Relaxed crystal structures

NaAu(SO4)2 (P21/c), relaxed in r2SCAN:
{"group": "P2_1/c", "cell": {"a": 4.714, "b": 8.368, "c": 9.168, "beta": 114.71}, "sites": [["Na", "2a", 0, 0, 0], ["Au", "2c", 0, 0, 0.5], ["S", "4e", 0.3969, 0.2094, 0.3868], ["O", "4e", 0.2338, 0.1098, 0.2498], ["O", "4e", 0.2466, 0.7049, 0.0602], ["O", "4e", 0.3186, 0.1231, 0.8709], ["O", "4e", 0.3651, 0.1405, 0.5352]]}

Na4Li2(O2)(SO4)2 (I4/mmm), relaxed in r2SCAN:
{"group": "I4/mmm", "cell": {"a": 6.556, "c": 9.759}, "sites": [["Li", "4e", 0, 0, 0.2374], ["Na", "8h", 0.2643, 0.2643, 0], ["S", "4d", 0, 0.5, 0.25], ["O", "4e", 0, 0, 0.4237], ["O", "16n", 0, 0.3159, 0.1616]]}

Na5Li(O2)(SO4)2 (I4mm), relaxed in r2SCAN:
{"group": "I4mm", "cell": {"a": 6.709, "c": 9.848}, "sites": [["Na", "2a", 0, 0, 0], ["Na", "8c", 0.2323, 0.2323, 0.2747], ["Li", "2a", 0, 0, 0.5395], ["S", "4b", 0, 0.5, 0.0214], ["O", "2a", 0, 0, 0.21], ["O", "2a", 0, 0, 0.3603], ["O", "8d", 0.3201, 0, 0.6095], ["O", "8d", 0.3221, 0, 0.9321]]}

Na6Ca4(O2)(SO4)6 (P3), relaxed in r2SCAN:
{"group": "P3", "cell": {"a": 9.451, "c": 6.826}, "sites": [["Ca", "3d", 0.228, 0.9987, 0.25], ["Na", "3d", 0.7331, 0.0173, 0.7403], ["Ca", "1b", "1/3", "2/3", -0.0187], ["Na", "1b", "1/3", "2/3", 0.4796], ["Na", "1c", "2/3", "1/3", -0.0065], ["Na", "1c", "2/3", "1/3", 0.5104], ["S", "3d", 0.4076, 0.3785, 0.2444], ["S", "3d", 0.608, 0.6392, 0.7477], ["O", "3d", 0.3298, 0.4823, 0.2363], ["O", "3d", 0.668, 0.5229, 0.7532], ["O", "3d", 0.5866, 0.4814, 0.2647], ["O", "3d", 0.4274, 0.5518, 0.7193], ["O", "3d", 0.3675, 0.278, 0.0652], ["O", "3d", 0.3415, 0.2659, 0.4128], ["O", "3d", 0.6384, 0.7299, 0.9361], ["O", "3d", 0.6899, 0.7604, 0.5899], ["O", "1a", 0, 0, 0.1273], ["O", "1a", 0, 0, 0.3484]]}

Na6Cd4(O2)(SO4)6 (P3), relaxed in r2SCAN:
{"group": "P3", "cell": {"a": 9.29, "c": 6.762}, "sites": [["Cd", "3d", 0.2333, 0.9917, 0.25], ["Na", "3d", 0.7685, 0.0145, 0.7221], ["Cd", "1b", "1/3", "2/3", 0.0036], ["Na", "1b", "1/3", "2/3", 0.5051], ["Na", "1c", "2/3", "1/3", -0.0341], ["Na", "1c", "2/3", "1/3", 0.4957], ["S", "3d", 0.397, 0.3725, 0.2287], ["S", "3d", 0.6108, 0.6368, 0.7444], ["O", "3d", 0.3079, 0.47, 0.2344], ["O", "3d", 0.6784, 0.5249, 0.7328], ["O", "3d", 0.5758, 0.4846, 0.1869], ["O", "3d", 0.4299, 0.5422, 0.7946], ["O", "3d", 0.3212, 0.2439, 0.0734], ["O", "3d", 0.3776, 0.2887, 0.4194], ["O", "3d", 0.7009, 0.7683, 0.8947], ["O", "3d", 0.6247, 0.7188, 0.5504], ["O", "1a", 0, 0, 0.3265], ["O", "1a", 0, 0, 0.5497]]}

Na6Ca4(O2)(SO4)6 (P1), relaxed in r2SCAN:
{"group": "P1", "cell": {"a": 9.467, "b": 9.533, "c": 6.83, "alpha": 89.6, "beta": 90.21, "gamma": 120.63}, "sites": [["Ca", "1a", 0.228, 0.999, 0.25], ["Ca", "1a", 0.0141, 0.238, 0.245], ["Na", "1a", 0.7861, 0.7827, 0.2448], ["Na", "1a", 0.7556, 0.0155, 0.7289], ["Na", "1a", 0.9928, 0.7238, 0.7054], ["Na", "1a", 0.2887, 0.2666, 0.7263], ["Ca", "1a", 0.3535, 0.6689, 0.9679], ["Na", "1a", 0.3577, 0.6749, 0.4649], ["Ca", "1a", 0.6836, 0.3434, -0.0048], ["Na", "1a", 0.671, 0.3317, 0.5022], ["S", "1a", 0.4321, 0.387, 0.2332], ["S", "1a", 0.6314, 0.0395, 0.2339], ["S", "1a", 0.9938, 0.5962, 0.2206], ["S", "1a", 0.6205, 0.6406, 0.7427], ["S", "1a", 0.3777, 0.975, 0.7483], ["S", "1a", 0.0427, 0.4009, 0.7384], ["O", "1a", 0.3568, 0.4904, 0.225], ["O", "1a", 0.5228, 0.8615, 0.2201], ["O", "1a", 0.1702, 0.6476, 0.2151], ["O", "1a", 0.6771, 0.5208, 0.7503], ["O", "1a", 0.4987, 0.152, 0.7559], ["O", "1a", 0.8651, 0.3428, 0.7462], ["O", "1a", 0.6128, 0.4849, 0.2543], ["O", "1a", 0.5329, 0.1211, 0.2489], ["O", "1a", 0.8944, 0.4194, 0.2733], ["O", "1a", 0.4404, 0.5527, 0.7008], ["O", "1a", 0.4636, 0.8831, 0.7127], ["O", "1a", 0.1383, 0.5781, 0.694], ["O", "1a", 0.3963, 0.2917, 0.0495], ["O", "1a", 0.7351, 0.1068, 0.0553], ["O", "1a", 0.9357, 0.6146, 0.0265], ["O", "1a", 0.3616, 0.272, 0.3993], ["O", "1a", 0.7401, 0.0834, 0.4048], ["O", "1a", 0.9719, 0.6967, 0.3651], ["O", "1a", 0.6417, 0.7219, 0.9338], ["O", "1a", 0.2886, 0.9144, 0.9361], ["O", "1a", 0.1027, 0.3777, 0.9307], ["O", "1a", 0.7132, 0.7636, 0.5915], ["O", "1a", 0.2579, 0.9435, 0.5912], ["O", "1a", 0.073, 0.3073, 0.5901], ["O", "1a", 0.0246, 0.0242, 0.1202], ["O", "1a", 0.0148, 0.0187, 0.3417]]}
